Relaxed structures: amorphous Zn56Sn30In7Si7 oxide

A learned potential made each cell by melting and quenching, and DFT then relaxed it at 0 K.

A cell of the glass, with its volume free (In2O58Si3Sn13Zn23), relaxed in r2SCAN+rVV10:
99
Lattice="10.7058 0 0 0 10.7058 0 0 0 10.7058" pbc="T T T"
Zn 2.64 2.79 0.187
O 6.708 3.31 0.307
O 7.19 0.162 0.354
O 9.885 10.162 0.356
O 0.465 4.708 0.649
Zn 1.039 9.843 0.778
O 7.961 8.275 0.944
O 0.332 7.932 0.998
Zn 1.41 6.312 1.095
O 1.171 2.048 1.31
Zn 10.232 3.177 1.438
Sn 5.584 4.438 1.432
O 5.058 9.074 1.502
Zn 3.896 10.608 1.5
O 3.89 3.387 1.584
O 3.466 6.711 1.594
O 6.142 6.256 1.871
Zn 8.351 10.289 1.905
Zn 7.768 7.045 2.337
O 2.075 10.496 2.294
O 4.957 0.897 2.741
Si 1.449 1.242 2.688
Zn 10.539 7.866 2.969
O 6.284 3.37 3.065
O 9.356 3.571 3.148
O 0.775 6.2 3.066
In 4.895 7.57 3.054
O 9.584 9.419 3.149
Sn 4.311 2.67 3.438
O 0.05 1.191 3.482
O 7.859 0.701 3.592
Zn 2.446 5.691 3.696
O 2.32 2.147 3.759
Zn 9.899 5.29 3.765
O 4.063 4.685 3.869
O 8.763 6.848 3.881
O 6.483 8.77 3.891
Sn 7.857 2.636 4.16
O 3.361 7.341 4.513
In 5.645 10.666 4.484
Sn 9.66 10.646 4.686
Zn 0.376 2.764 4.896
O 5.978 6.313 4.87
O 3.568 10.17 4.991
O 4.67 1.954 5.22
Sn 7.417 7.643 5.339
O 9.36 1.776 5.535
O 10.513 4.714 5.565
Sn 2.361 8.75 5.604
O 0.641 9.832 5.623
O 2.337 4.996 5.736
Zn 2.863 1.134 5.759
O 7.279 3.611 5.781
Sn 4.43 5.389 5.752
O 0.904 7.241 5.867
O 8.681 9.333 5.974
O 6.616 0.6 6.223
Si 0.977 5.649 6.307
O 1.246 2.165 6.528
Zn 8.645 4.715 6.528
O 8.649 6.683 6.663
Zn 5.82 2.345 6.834
Zn 10.203 8.347 6.815
O 6.368 8.531 6.837
O 4.486 3.843 7.123
Zn 10.162 1.821 7.364
O 4.256 6.406 7.434
O 3.594 1.313 7.623
Zn 2.672 3.104 7.614
O 2.982 8.973 7.566
Sn 7.409 10.14 7.581
O 0.844 5.693 7.893
Zn 4.827 8.133 7.889
O 9.49 3.702 8.091
O 9.027 0.477 8.214
O 6.974 5.071 8.532
Zn 7.95 6.712 8.483
Zn 5.027 5.023 8.59
O 10.686 8.52 8.648
O 6.639 2.036 8.661
Zn 1.809 8.064 8.929
O 5.506 9.997 8.949
Sn 3.552 10.663 8.965
O 7.811 8.636 9.118
O 1.756 3.364 9.282
Sn 7.824 3.469 9.34
Sn 0.154 4.634 9.406
O 9.372 6.192 9.792
O 4.964 7.606 9.948
O 2.423 6.608 9.988
Zn 8.991 0.813 10.106
O 2.411 9.6 10.147
Sn 9.589 8.22 10.299
Zn 5.885 1.555 10.493
O 9.332 2.701 10.474
O 4.56 5.131 10.452
O 3.973 1.162 10.581
Sn 6.307 9.033 10.646
Si 3.876 6.614 10.701

A cell of the glass, with its volume free (In4O60Si3Sn12Zn24), relaxed in r2SCAN+rVV10:
103
Lattice="10.6533 0 0 0 10.6533 0 0 0 10.6533" pbc="T T T"
In 2.436 6.251 0.078
O 2.816 1.916 0.206
Zn 1.005 2.759 0.174
O 5.843 2.8 0.206
O 2.57 9.55 0.234
Zn 7.274 4.105 0.507
O 6.404 5.859 0.457
Sn 9.164 10.463 0.653
Sn 4.01 3.417 0.868
O 10.446 9.007 0.918
O 7.825 8.829 1.009
O 7.713 1.195 1.064
O 1.923 4.354 1.121
Sn 3.66 0.268 1.208
O 4.191 7.09 1.321
O 9.796 6 1.386
Si 5.408 6.067 1.717
O 1.553 6.931 1.886
Zn 9.344 7.811 2.013
Zn 1.343 8.959 2.013
O 4.661 4.711 2.202
Zn 6.252 1.088 2.315
O 4.452 1.869 2.256
O 5.243 9.988 2.301
O 0.049 3.109 2.417
O 7.579 4.07 2.468
Zn 6.613 8.613 2.519
O 2.122 0.092 2.623
Sn 0.694 5.123 2.619
O 9.822 0.571 2.741
In 8.716 2.445 2.709
O 6.277 6.708 2.958
Zn 3.151 7.023 3.049
Sn 0.965 1.549 3.406
Zn 7.958 5.658 3.501
O 8.338 8.409 3.611
O 2.369 2.872 3.827
O 0.549 8.67 3.924
O 9.938 5.536 4.053
Zn 4.311 2.127 4.234
O 2.002 5.71 4.196
O 3.617 8.448 4.178
Zn 9.665 9.822 4.195
O 6.346 1.081 4.258
Zn 5.077 10 4.288
O 8.905 2.429 4.791
Zn 2.08 9.76 4.832
O 4.539 3.93 4.977
Zn 0.614 7.092 5.119
O 3.745 0.437 5.181
O 0.798 0.666 5.211
Zn 7.574 7.959 5.32
Sn 2.614 4.161 5.405
Zn 9.383 4.172 5.48
O 7.614 5.917 5.52
Zn 5.874 5.07 5.618
O 5.858 8.771 5.596
Sn 7.541 1.366 5.831
O 8.618 10.287 5.789
O 0.627 3.599 5.985
Sn 3.982 7.995 6.133
O 1.993 8.243 6.232
O 6.83 3.177 6.397
O 2.875 2.542 6.729
O 4.774 6.316 6.685
O 10.543 6.655 6.947
Sn 0.98 1.738 6.979
In 4.075 0.804 7.243
O 2.467 5.147 7.217
O 8.032 8.26 7.337
O 6.444 0.478 7.441
O 9.27 4.33 7.532
O 9.715 1.292 7.552
In 8.268 6.176 7.611
Zn 6.209 9.107 7.64
O 4.198 9.395 7.607
Sn 0.553 4.905 7.749
Sn 9.127 9.96 7.759
Si 6.434 3.399 7.958
Zn 1.25 7.904 7.997
O 2.084 0.488 8.085
O 6.468 4.986 8.247
O 5.024 2.603 8.29
Zn 3.247 3.621 8.388
O 0.942 3.117 8.735
Zn 4.826 6.146 8.692
O 0.043 9.246 8.657
O 7.542 2.593 8.874
Zn 9.509 2.632 9.045
O 2.813 7.345 9.048
O 5.715 7.872 9.15
O 8.109 10.464 9.475
Zn 4 8.867 9.559
O 0.487 5.709 9.689
O 8.681 6.572 9.657
Zn 1.235 10.476 9.701
Sn 6.499 1.146 9.761
O 3.795 4.742 9.886
O 4.951 0.027 10.201
Zn 7.133 7.587 10.357
O 10.498 1.152 10.479
O 9.192 4.029 10.487
Si 9.686 5.588 10.456

A cell of the glass, with its volume free (In2O58Si3Sn13Zn23), relaxed in r2SCAN+rVV10:
99
Lattice="10.7178 0 0 0 10.7178 0 0 0 10.7178" pbc="T T T"
O 3.234 0.047 0.054
Zn 3.273 1.858 0.177
O 1.734 8.64 0.161
O 9.212 9.436 0.183
O 1.685 3.038 0.396
O 9.689 6.682 0.4
Sn 2.954 4.637 0.617
O 4.615 5.819 0.748
O 6.287 2.686 0.814
O 6.629 8.283 0.867
In 8.384 2.711 1.039
Zn 8.362 7.706 1.542
O 1.696 5.796 1.689
Sn 2.439 9.807 1.717
O 0.776 0.292 1.763
Zn 0.636 2.244 1.865
O 9.959 3.582 1.905
Zn 5.925 6.604 1.927
Zn 9.756 10.307 1.875
O 3.626 3.017 2.002
Zn 10.076 5.446 1.978
O 4.115 8.73 2.023
O 8.394 0.842 2.149
Zn 5.821 9.688 2.111
O 7.925 5.798 2.238
Sn 5.452 2.798 2.712
O 1.53 8.251 2.988
O 5.882 0.758 3.103
Si 1.721 6.6 3.103
O 9.153 8.739 3.091
O 3.005 0.183 3.341
O 7.427 3.052 3.264
O 5.554 4.933 3.282
O 6.281 8.076 3.507
O 1.164 2.906 3.714
Zn 2.851 2.02 3.766
O 0.288 6.144 3.774
Zn 4.323 8.111 3.847
Sn 7.736 1.109 4.004
Sn 7.458 4.904 4.02
O 3.053 6.323 4.009
Zn 0.091 8.768 4.206
O 9.689 1.582 4.608
O 4.469 2.895 4.643
Sn 7.908 8.301 4.695
Si 10.696 2.851 4.795
O 8.413 6.397 4.824
O 9.634 4.092 4.903
Zn 4.364 4.933 4.858
Zn 2.512 10.212 5.075
O 8.085 10.238 5.29
O 3.565 8.655 5.491
O 0.638 10.076 5.554
O 6.909 1.938 5.668
Sn 10.164 5.907 5.751
O 9.982 7.936 5.871
O 2.897 1.133 6.05
O 6.684 4.781 5.995
Zn 2.718 7.041 6.056
Zn 9.92 0.399 6.182
O 0.733 2.718 6.269
O 6.737 8.147 6.328
Sn 4.972 1.951 6.44
O 1.3 5.857 6.534
O 4.308 5.961 6.523
O 5.156 0.065 6.97
Si 2.062 2.129 7.033
In 7.992 3.184 7.026
Zn 6.926 10.092 6.959
O 3.337 3.189 7.171
Zn 0.542 8.748 7.162
O 9.128 4.955 7.313
Sn 6.215 6.474 7.308
Zn 4.137 9.193 7.363
O 9.087 1.378 7.59
O 2.331 8.853 7.927
O 6.165 2.646 8.052
Zn 3.709 4.777 8.114
O 1.617 1.543 8.473
Zn 1.198 5.748 8.465
O 10.521 7.149 8.591
O 5.166 7.981 8.562
O 5.482 5.309 8.8
O 7.658 6.887 8.768
O 0.026 9.871 8.789
O 7.435 10.054 8.799
Sn 9.111 0.199 9.285
Sn 9.121 5.623 9.27
Zn 2.106 10.241 9.263
O 0.063 4.541 9.444
Zn 0.44 2.703 9.611
O 2.749 5.755 9.552
Zn 6.816 8.46 9.686
Sn 5.985 3.669 9.789
O 7.96 4.055 9.935
Zn 4.324 6.944 9.913
O 4.029 3.379 9.989
Sn 10.686 8.263 10.216
O 9.674 1.68 10.416

A cell of the glass, with its volume free (In4O59Si3Sn12Zn23), relaxed in r2SCAN+rVV10:
101
Lattice="10.8073 0 0 0 10.8073 0 0 0 10.8073" pbc="T T T"
O 6.549 1.445 0.28
Zn 8.318 5.12 0.296
Si 1.671 7.03 0.39
O 10.229 4.279 0.549
O 2.502 8.408 0.643
O 7.423 8.709 0.626
Zn 6.333 10.409 0.725
O 3.504 0.602 0.901
Si 10.357 2.706 0.956
O 1.08 2.197 1.199
O 4.081 3.806 1.221
O 9.873 10.116 1.499
O 7.146 4.296 1.649
O 5.291 6.615 1.557
O 9.1 6.403 1.686
Sn 8.966 8.392 1.888
O 1.495 6.492 1.972
Zn 2.488 3.164 2.248
O 9.555 2.459 2.373
O 5.331 9.936 2.439
Sn 5.339 4.763 2.568
Zn 1.805 8.401 2.616
Sn 3.681 0.132 2.817
Zn 0.068 0.151 2.844
Sn 10.566 5.907 3.006
O 0.989 4.225 3.127
O 1.847 10.216 3.058
Sn 7.889 3.292 3.187
O 10.548 8.034 3.216
In 5.609 7.984 3.27
O 7.692 8.615 3.341
O 3.199 1.889 3.566
O 5.967 3.054 3.61
O 3.447 7.662 3.559
Zn 2.541 5.876 3.717
O 6.219 6.026 4.007
O 3.916 4.632 4.117
O 9.123 4.79 4.077
In 10.659 3.016 4.372
O 0.233 0.987 4.557
O 8.539 2.298 4.789
O 0.882 6.321 4.804
Zn 4.508 2.598 4.863
O 3.758 10.21 4.915
Zn 7.966 9.222 5.099
Zn 10.665 8.074 5.223
Zn 2.747 8.388 5.189
O 5.981 8.808 5.229
Zn 1.938 0.278 5.366
O 5.91 0.77 5.422
In 7.594 5.941 5.505
Si 5.206 10.137 5.702
O 8.884 7.607 5.84
O 1.193 9.237 5.907
Zn 4.443 5.288 5.983
O 8.464 10.703 6.221
O 0.495 3.466 6.267
Zn 10.205 0.893 6.435
O 3.62 1.806 6.42
Sn 7.374 1.859 6.369
O 3.256 7 6.414
O 6.489 3.738 6.489
Zn 1.538 5.625 6.523
O 2.995 4.463 7.036
O 5.812 6.318 7.068
O 1.181 0.826 7.196
Sn 2.078 2.704 7.335
O 4.97 9.799 7.295
Zn 9.736 3.969 7.438
O 8.398 5.415 7.354
O 9.061 2.139 7.571
Zn 9.571 7.037 7.746
Sn 4.375 7.837 7.813
Zn 4.702 1.026 7.88
O 0.115 5.618 7.858
Zn 1.103 9.607 7.948
Zn 8.676 9.87 7.922
O 6.549 1.366 8.131
O 10.162 8.765 8.201
Sn 6.658 4.807 8.369
O 2.814 8.855 8.6
O 1.377 3.177 9.15
O 5.187 3.794 9.341
O 3.55 1.149 9.359
O 8.046 3.758 9.502
O 4.645 6.752 9.451
Sn 7.922 1.757 9.606
O 8.416 10.613 9.594
In 0.546 5.032 9.756
O 7.283 6.24 9.83
O 1.207 10.569 9.92
Zn 1.742 1.617 10.226
Zn 4.007 4.94 10.193
O 5.128 9.326 10.291
Sn 3.18 9.978 10.253
Zn 10.168 10.493 10.423
O 2.377 5.758 10.461
O 0.229 7.081 10.507
O 9.748 1.773 10.602
Zn 4.799 2.225 10.704
Sn 6.002 7.51 10.707

A cell of the glass, with its volume free (In2O59Si3Sn13Zn24), relaxed in r2SCAN+rVV10:
101
Lattice="10.7829 0 0 0 10.7829 0 0 0 10.7829" pbc="T T T"
Sn 3.291 4.299 0.127
O 1.294 4.71 0.063
O 7.24 10.548 0.405
O 6.792 6.014 0.556
Sn 9.13 9.622 0.641
Zn 5.299 7.289 0.732
O 8.124 3.131 0.849
Zn 8.491 6.707 0.941
O 3.699 6.151 0.955
O 0.311 8.87 1.149
O 4.681 10.568 1.165
O 1.341 0.806 1.409
Sn 6.509 4.197 1.419
O 10.349 6.217 1.395
Si 0.605 4.966 1.511
Zn 3.269 1.089 1.581
O 3.1 3.035 1.738
Zn 7.563 1.351 1.764
O 9.172 0.265 2.099
O 5.963 2.394 2.094
O 8.718 8.259 2.169
O 10.612 3.762 2.31
O 4.86 8.018 2.539
O 1.753 5.296 2.661
Sn 0.058 7.738 2.785
Zn 0.167 0.386 2.883
Sn 3.505 6.425 2.922
O 7.622 4.913 3.023
O 5 4.936 3.054
Sn 5.013 9.915 3.19
Zn 4.511 2.749 3.34
O 2.09 7.935 3.342
Zn 1.727 3.274 3.356
O 3.778 0.692 3.5
O 6.806 10.718 3.541
Zn 8.418 9.611 3.608
O 10.649 9.448 3.842
Sn 9.371 4.418 3.858
O 1.004 1.565 4.168
O 10.007 6.426 4.161
O 8.938 2.448 4.293
Sn 6.293 4.926 4.698
Zn 7.283 1.52 4.753
O 5.952 2.955 4.803
O 3.122 3.083 4.825
O 3.449 6.356 4.941
O 6.4 6.834 5.144
O 4.532 9.298 5.074
Zn 2.679 0.93 5.178
O 0.151 4.084 5.184
Sn 2.78 8.297 5.333
O 8.658 8.848 5.389
Zn 8.347 6.972 5.525
Sn 10.495 2.132 5.582
O 8.154 4.799 5.593
O 1.813 10.038 5.775
O 9.623 0.391 5.941
Zn 3.04 4.682 5.872
Sn 10.657 9.356 5.878
Zn 0.128 5.855 6.094
O 1.074 7.601 6.248
Zn 4.783 2.534 6.274
O 6.682 0.816 6.473
Zn 5.619 7.476 6.743
Zn 5.154 10.323 6.7
O 4.861 4.453 6.769
Zn 8.001 10.083 6.818
O 3.847 1.015 6.916
O 9.436 6.59 7.172
O 3.717 7.91 7.196
O 1.707 5.124 7.286
O 0.544 1.963 7.387
O 6.467 9.079 7.519
Zn 8.363 4.978 7.597
O 9.981 9.419 7.766
Zn 10.18 0.529 8.214
O 6.631 6.329 8.197
Sn 2.443 6.769 8.161
Zn 6.71 1.512 8.308
O 7.056 3.509 8.432
Zn 9.996 7.671 8.648
In 0.995 3.596 8.686
O 9.829 4.332 8.724
Sn 5.505 4.769 8.677
Zn 3.475 1.195 8.843
O 8.481 1.107 8.863
Zn 6.998 8.049 9.106
O 3.751 5.692 9.219
O 2.938 3.028 9.32
O 1.115 7.584 9.309
O 5.318 0.585 9.459
O 2.119 0.164 9.837
In 8.887 2.88 9.805
O 8.697 8.072 10.124
O 0.228 2.269 10.193
O 10.464 10.577 10.206
O 5.552 8.736 10.268
Zn 1.359 9.132 10.348
O 5.255 3.935 10.545
Si 0.857 0.875 10.656
Si 5.697 10.321 10.665

A cell of the glass, with its volume free (In4O57Si2Sn12Zn23), relaxed in r2SCAN+rVV10:
98
Lattice="10.7021 0 0 0 10.7021 0 0 0 10.7021" pbc="T T T"
Zn 2.686 2.708 0.093
O 7.259 1.558 0.183
Zn 7.869 4.928 0.227
O 10.16 1.551 0.345
O 6.098 4.158 0.483
Zn 0.922 5.208 0.502
O 3.753 1.178 0.709
In 3.568 7.137 0.885
Zn 8.485 0.219 0.975
Zn 5.664 1.172 1.042
O 6.408 9.497 0.993
Zn 9.851 7.52 1.053
O 1.364 3.454 1.287
O 8.28 6.29 1.439
O 3.449 5.16 1.464
O 5.58 6.787 1.671
O 8.87 8.899 1.971
O 0.08 6.082 2.119
In 0.101 1.863 2.25
Sn 7.106 7.937 2.282
Sn 5.292 4.865 2.374
O 2.463 7.826 2.439
O 0.704 10.512 2.632
O 8.88 0.869 2.772
Zn 3.567 1.627 2.76
Zn 2.318 4.116 2.85
O 6.088 1.337 3.015
O 7.133 4.225 3.078
O 3.736 10.53 3.134
O 4.152 3.355 3.242
Sn 9.058 5.403 3.222
O 9.553 3.448 3.263
Sn 7.762 2.336 3.516
Sn 2.141 9.474 3.538
Zn 9.763 9.816 3.49
Zn 1.347 6.635 3.552
O 1.624 2.173 3.73
O 7.927 6.885 3.926
O 6.108 8.743 3.851
Zn 5.437 10.512 4.023
O 4.943 5.69 4.259
O 0.623 8.326 4.305
O 2.077 5.068 4.598
Zn 4.788 7.472 4.787
O 10.21 5.826 4.952
O 10.197 1.181 5.101
Si 1.052 1.503 5.118
Zn 3.959 4.305 5.103
O 3.272 8.586 5.077
O 8.881 9.304 5.205
Zn 7.351 8.125 5.328
O 1.904 0.133 5.411
O 7.547 2.008 5.522
In 10.224 7.847 5.946
O 5.025 0.043 6.029
Zn 8.9 0.326 6.163
Sn 0.778 4.742 6.151
O 1.284 2.648 6.273
Zn 5.747 1.883 6.372
O 4.157 2.912 6.353
O 5.853 7.928 6.565
Sn 3.213 9.843 6.607
Zn 8.475 2.87 7.056
O 9.775 4.26 7.198
O 8.499 7.253 7.361
Zn 5.959 9.705 7.391
O 2.252 4.63 7.517
O 0.439 6.557 7.467
O 7.783 10.311 7.587
Sn 2.752 2.609 7.771
O 2.792 8.167 7.768
O 10.572 9.251 7.76
O 2.998 0.51 8.046
O 6.663 2.631 8.029
Zn 6.396 6.754 8.017
O 9.399 1.665 8.326
Zn 3.139 6.139 8.308
O 4.938 5.639 8.51
Sn 9.449 5.766 8.484
Sn 8.688 8.838 8.668
Sn 1.148 8.072 8.943
O 7.53 5.208 8.957
Zn 7.573 1.062 9.089
O 1.378 2.271 9.241
Sn 5.723 3.956 9.223
O 5.597 10.412 9.232
O 3.95 3.082 9.337
In 0.185 0.41 9.404
O 6.882 8.118 9.459
Zn 10.185 2.931 9.667
O 9.943 7.438 9.754
Zn 3.39 10.527 9.977
O 2 6.552 10.054
O 1.56 9.686 10.055
O 9.132 10.077 10.066
O 9.925 4.734 10.174
Si 5.816 9.129 10.232
O 4.28 8.591 10.327
